Relaxed crystal structures

HfZrS2 (P-6m2), no spin, relaxed in r2SCAN:
{"group": "P-6m2", "cell": {"a": 3.423, "c": 6.902}, "sites": [["Zr", "1a", 0, 0, 0], ["Hf", "1b", 0, 0, 0.5], ["S", "2h", "1/3", "2/3", 0.2538]]}

LiTiS2 (P-3m1), no spin, relaxed in r2SCAN:
{"group": "P-3m1", "cell": {"a": 3.44, "c": 6.193}, "sites": [["Ti", "1a", 0, 0, 0], ["Li", "1b", 0, 0, 0.5], ["S", "2d", "1/3", "2/3", 0.2361]]}

MgScS2 (P-3m1), relaxed in r2SCAN:
{"group": "P-3m1", "cell": {"a": 3.624, "c": 6.276}, "sites": [["Sc", "1a", 0, 0, 0], ["Mg", "1b", 0, 0, 0.5], ["S", "2d", "1/3", "2/3", 0.2558]]}

CrTiS2 (P63/mmc), relaxed in r2SCAN:
{"group": "P6_3/mmc", "cell": {"a": 3.375, "c": 12.395}, "sites": [["Cr", "2a", 0, 0, 0], ["Ti", "2b", 0, 0, 0.25], ["S", "4f", "1/3", "2/3", 0.1257]]}

CrHfS2 (Cmcm), relaxed in r2SCAN:
{"group": "Cmcm", "cell": {"a": 3.472, "b": 6.027, "c": 12.814}, "sites": [["Cr", "4a", 0, 0, 0], ["Hf", "4c", 0, 0.02, 0.25], ["S", "8f", 0, 0.3529, 0.1226]]}
